Relaxed structures: Fm-3m Na2Se(111) on Fm-3m Mg2Sn(111)

1 cell of Na2Se(111) on 1 of Mg2Sn(111), with [1-10] along [10-1]; the film is strained by +0.0% and +0.0% in the plane and +0.1% along its normal. The learned potential PET-MAD placed the film on the substrate, for up to three pairs of terminations. DFT then relaxed up to 6 Å on each side of the interface, with the rest of the substrate held and the rest of the film rigid, and the same atoms of each slab alone.

The interface (12 Mg, 10 Na, 5 Se and 6 Sn atoms), relaxed in r2SCAN+rVV10:
33
Lattice="4.7641 0 0 -2.382 4.1258 0 0 0 53.76" pbc="T T F"
Mg -2.38 4.125 6.788
Sn 2.382 1.374 7.438
Mg 0.003 2.749 8.527
Mg 2.385 1.374 10.411
Sn 0 2.751 11.416
Mg 0 0 12.389
Mg 0 2.751 14.334
Sn 0 0 15.306
Mg 2.382 1.375 16.279
Mg 0 0 18.224
Sn 2.382 1.375 19.196
Mg 0 2.751 20.169
Mg 2.382 1.375 22.113
Sn 0 2.751 23.086
Mg -2.381 4.125 24.093
Mg -0.009 2.754 25.977
Sn 4.759 0.001 27.059
Mg 2.378 1.376 27.901
Na -0.01 2.754 29.536
Se 2.371 1.379 30.593
Na 4.753 0.003 31.491
Na 2.368 1.377 33.497
Se 4.75 0.001 34.446
Na -0.014 2.752 35.419
Na 4.75 0.001 37.364
Se -0.014 2.752 38.337
Na 2.368 1.376 39.31
Na -0.014 2.752 41.256
Se 2.368 1.376 42.228
Na 2.363 4.124 43.203
Na 2.378 1.383 45.13
Se 4.757 0.002 46.152
Na -0.01 2.753 47.023

The strained slab of Fm-3m Na2Se(111) alone (10 Na and 5 Se atoms), relaxed in r2SCAN+rVV10:
15
Lattice="4.7641 0 0 -2.382 4.1258 0 0 0 30.72" pbc="T T F"
Na -0.019 2.749 6.68
Se 2.362 1.371 7.542
Na 2.362 4.124 8.56
Na 2.36 1.369 10.488
Se 2.36 4.121 11.463
Na -0.022 2.746 12.435
Na 2.36 4.121 14.381
Se -0.022 2.746 15.354
Na 2.36 1.371 16.327
Na -0.022 2.746 18.273
Se 2.36 1.371 19.245
Na 2.355 4.119 20.22
Na 2.37 1.377 22.146
Se 2.366 4.123 23.169
Na -0.018 2.748 24.04
